Relaxed crystal structures

ZrNi3Ga2 (P63/mmc), relaxed in r2SCAN:
{"group": "P6_3/mmc", "cell": {"a": 4.044, "c": 11.487}, "sites": [["Zr", "2b", 0, 0, 0.25], ["Ni", "2a", 0, 0, 0], ["Ni", "4f", "1/3", "2/3", 0.1334], ["Ga", "4f", "1/3", "2/3", 0.5815]]}

NiTe2 (P63/mmc), relaxed in r2SCAN:
{"group": "P6_3/mmc", "cell": {"a": 3.804, "c": 23.275}, "sites": [["Ni", "2a", 0, 0, 0], ["Ni", "2b", 0, 0, 0.25], ["Te", "4f", "1/3", "2/3", 0.0571], ["Te", "4f", "1/3", "2/3", 0.689]]}

NiBi2 (P63/mmc), relaxed in r2SCAN:
{"group": "P6_3/mmc", "cell": {"a": 3.819, "c": 23.786}, "sites": [["Ni", "2a", 0, 0, 0], ["Ni", "2b", 0, 0, 0.25], ["Bi", "4f", "1/3", "2/3", 0.059], ["Bi", "4f", "1/3", "2/3", 0.6844]]}

NiBi2 (P63/mmc), relaxed in OFR2:
{"group": "P6_3/mmc", "cell": {"a": 3.755, "c": 23.557}, "sites": [["Ni", "2a", 0, 0, 0], ["Ni", "2b", 0, 0, 0.25], ["Bi", "4f", "1/3", "2/3", 0.0616], ["Bi", "4f", "1/3", "2/3", 0.6828]]}

AgNi2SbTe2 (P63/mmc), relaxed in r2SCAN:
{"group": "P6_3/mmc", "cell": {"a": 3.914, "c": 18.368}, "sites": [["Ag", "2a", 0, 0, 0], ["Sb", "2b", 0, 0, 0.25], ["Ni", "4f", "1/3", "2/3", 0.18], ["Te", "4f", "1/3", "2/3", 0.6075]]}

LiNi2SbTe2 (P63/mmc), relaxed in r2SCAN:
{"group": "P6_3/mmc", "cell": {"a": 3.947, "c": 17.837}, "sites": [["Li", "2a", 0, 0, 0], ["Sb", "2b", 0, 0, 0.25], ["Ni", "4f", "1/3", "2/3", 0.1773], ["Te", "4f", "1/3", "2/3", 0.6068]]}

NaNi2SbTe2 (P63/mmc), relaxed in r2SCAN:
{"group": "P6_3/mmc", "cell": {"a": 3.978, "c": 19.024}, "sites": [["Na", "2a", 0, 0, 0], ["Sb", "2b", 0, 0, 0.25], ["Ni", "4f", "1/3", "2/3", 0.1818], ["Te", "4f", "1/3", "2/3", 0.6178]]}

NaNi2SnTe2 (P63/mmc), relaxed in r2SCAN:
{"group": "P6_3/mmc", "cell": {"a": 3.958, "c": 19.139}, "sites": [["Na", "2a", 0, 0, 0], ["Sn", "2b", 0, 0, 0.25], ["Ni", "4f", "1/3", "2/3", 0.1812], ["Te", "4f", "1/3", "2/3", 0.619]]}

NaNi2InTe2 (P63/mmc), relaxed in r2SCAN:
{"group": "P6_3/mmc", "cell": {"a": 3.954, "c": 19.131}, "sites": [["Na", "2a", 0, 0, 0], ["In", "2b", 0, 0, 0.25], ["Ni", "4f", "1/3", "2/3", 0.1788], ["Te", "4f", "1/3", "2/3", 0.6186]]}

NaBiNi2Te2 (P63/mmc), relaxed in r2SCAN:
{"group": "P6_3/mmc", "cell": {"a": 4.079, "c": 18.725}, "sites": [["Na", "2a", 0, 0, 0], ["Bi", "2b", 0, 0, 0.25], ["Ni", "4f", "1/3", "2/3", 0.1763], ["Te", "4f", "1/3", "2/3", 0.6166]]}

AgNi2SnTe2 (P63/mmc), relaxed in r2SCAN:
{"group": "P6_3/mmc", "cell": {"a": 3.883, "c": 18.601}, "sites": [["Ag", "2a", 0, 0, 0], ["Sn", "2b", 0, 0, 0.25], ["Ni", "4f", "1/3", "2/3", 0.1792], ["Te", "4f", "1/3", "2/3", 0.609]]}

NaNi2Te3 (P63/mmc), relaxed in r2SCAN:
{"group": "P6_3/mmc", "cell": {"a": 3.989, "c": 19.623}, "sites": [["Na", "2a", 0, 0, 0], ["Te", "2b", 0, 0, 0.25], ["Ni", "4f", "1/3", "2/3", 0.1802], ["Te", "4f", "1/3", "2/3", 0.6148]]}

NaNi2SbAs2 (P63/mmc), relaxed in r2SCAN:
{"group": "P6_3/mmc", "cell": {"a": 3.765, "c": 18.047}, "sites": [["Na", "2a", 0, 0, 0], ["Sb", "2b", 0, 0, 0.25], ["Ni", "4f", "1/3", "2/3", 0.1737], ["As", "4f", "1/3", "2/3", 0.6173]]}

NaNi2SnTe2 (P63/mmc), relaxed in r2SCAN:
{"group": "P6_3/mmc", "cell": {"a": 3.915, "c": 20.259}, "sites": [["Sn", "2a", 0, 0, 0], ["Na", "2b", 0, 0, 0.25], ["Ni", "4f", "1/3", "2/3", 0.0741], ["Te", "4f", "1/3", "2/3", 0.6341]]}

NaNi2SnTe2 (P-6m2), relaxed in r2SCAN:
{"group": "P-6m2", "cell": {"a": 3.953, "c": 9.688}, "sites": [["Na", "1a", 0, 0, 0], ["Sn", "1b", 0, 0, 0.5], ["Ni", "2h", "1/3", "2/3", 0.3642], ["Te", "2i", "2/3", "1/3", 0.2408]]}

CuNi2SnTe2 (P63/mmc), relaxed in r2SCAN:
{"group": "P6_3/mmc", "cell": {"a": 3.851, "c": 17.509}, "sites": [["Cu", "2a", 0, 0, 0], ["Sn", "2b", 0, 0, 0.25], ["Ni", "4f", "1/3", "2/3", 0.1747], ["Te", "4f", "1/3", "2/3", 0.596]]}

NaPbNi2Te2 (P63/mmc), relaxed in r2SCAN:
{"group": "P6_3/mmc", "cell": {"a": 4.032, "c": 19.045}, "sites": [["Na", "2a", 0, 0, 0], ["Pb", "2b", 0, 0, 0.25], ["Ni", "4f", "1/3", "2/3", 0.1754], ["Te", "4f", "1/3", "2/3", 0.6173]]}
